Relaxed structures: Pnma LaAsTe(001) on C2/c MgGeO3(110)

3 cells of LaAsTe(001) on 3 of MgGeO3(110), with [100] along [1-12]; the film is strained by +4.2% and −3.4% in the plane and +0.2% along its normal. The learned potential PET-MAD placed the film on the substrate, for up to three pairs of terminations. DFT then relaxed up to 6 Å on each side of the interface, with the rest of the substrate held and the rest of the film rigid, and the same atoms of each slab alone.

The strained slab of Pnma LaAsTe(001) alone (30 As, 30 La and 30 Te atoms), relaxed in r2SCAN+rVV10:
90
Lattice="4.2784 6.4606 0 -11.1576 6.4606 0 0 0 38.4" pbc="T T F"
Te -0.288 1.533 7.096
Te -4.007 3.686 7.096
Te -7.726 5.839 7.096
La 0.989 7.177 7.577
La -2.731 9.33 7.577
La -6.449 11.484 7.577
As -0.7 4.66 8.305
As -4.42 6.814 8.305
As -8.137 8.967 8.305
As 1.91 4.681 9.209
As -1.81 6.834 9.209
As -5.529 8.988 9.209
La 0.323 2.373 10.362
La -3.397 4.526 10.362
La -7.116 6.68 10.362
Te 1.441 7.911 10.55
Te -2.278 10.065 10.55
Te -5.998 12.219 10.55
Te -0.759 4.567 12.447
La 2.455 5.545 12.391
Te -4.478 6.721 12.447
La -1.264 7.699 12.391
Te -8.197 8.874 12.447
La -4.983 9.852 12.391
As -0.267 1.448 13.616
As -3.986 3.602 13.616
As -7.706 5.755 13.616
As 1.425 7.816 14.403
As -2.294 9.97 14.403
As -6.013 12.123 14.403
La -1.301 3.718 15.631
Te 1.914 4.695 15.574
La -5.02 5.872 15.631
Te -1.805 6.849 15.574
La -8.739 8.025 15.631
Te -5.524 9.002 15.574
Te -0.223 1.466 17.639
Te -3.943 3.619 17.639
Te -7.662 5.773 17.639
La 0.838 6.947 17.581
La -2.881 9.101 17.581
La -6.6 11.255 17.581
As -0.722 4.589 18.809
As -4.442 6.743 18.809
As -8.161 8.896 18.809
As 1.871 4.678 19.596
As -1.848 6.832 19.596
As -5.567 8.985 19.596
La 0.311 2.317 20.823
La -3.408 4.471 20.823
La -7.127 6.624 20.823
Te 1.38 7.798 20.765
Te -2.339 9.951 20.765
Te -6.058 12.105 20.765
Te -0.759 4.567 22.831
La 2.455 5.545 22.774
Te -4.478 6.721 22.831
La -1.264 7.699 22.774
Te -8.197 8.874 22.831
La -4.983 9.852 22.774
As -0.267 1.448 24
As -3.986 3.602 24
As -7.706 5.755 24
As 1.425 7.816 24.787
As -2.294 9.97 24.787
As -6.013 12.123 24.787
La -1.301 3.718 26.015
Te 1.914 4.695 25.958
La -5.02 5.872 26.015
Te -1.805 6.849 25.958
La -8.739 8.025 26.015
Te -5.524 9.002 25.958
Te -0.289 1.338 27.837
Te -4.008 3.491 27.837
Te -7.727 5.645 27.837
La 0.847 6.883 28.079
La -2.872 9.037 28.079
La -6.592 11.19 28.079
As -0.744 4.621 29.235
As -4.464 6.775 29.235
As -8.183 8.928 29.235
As 1.876 4.577 30.124
As -1.843 6.73 30.124
As -5.562 8.884 30.124
La 0.168 2.088 30.797
La -3.551 4.242 30.797
La -7.27 6.395 30.797
Te 1.477 7.779 31.38
Te -2.242 9.933 31.38
Te -5.961 12.087 31.38
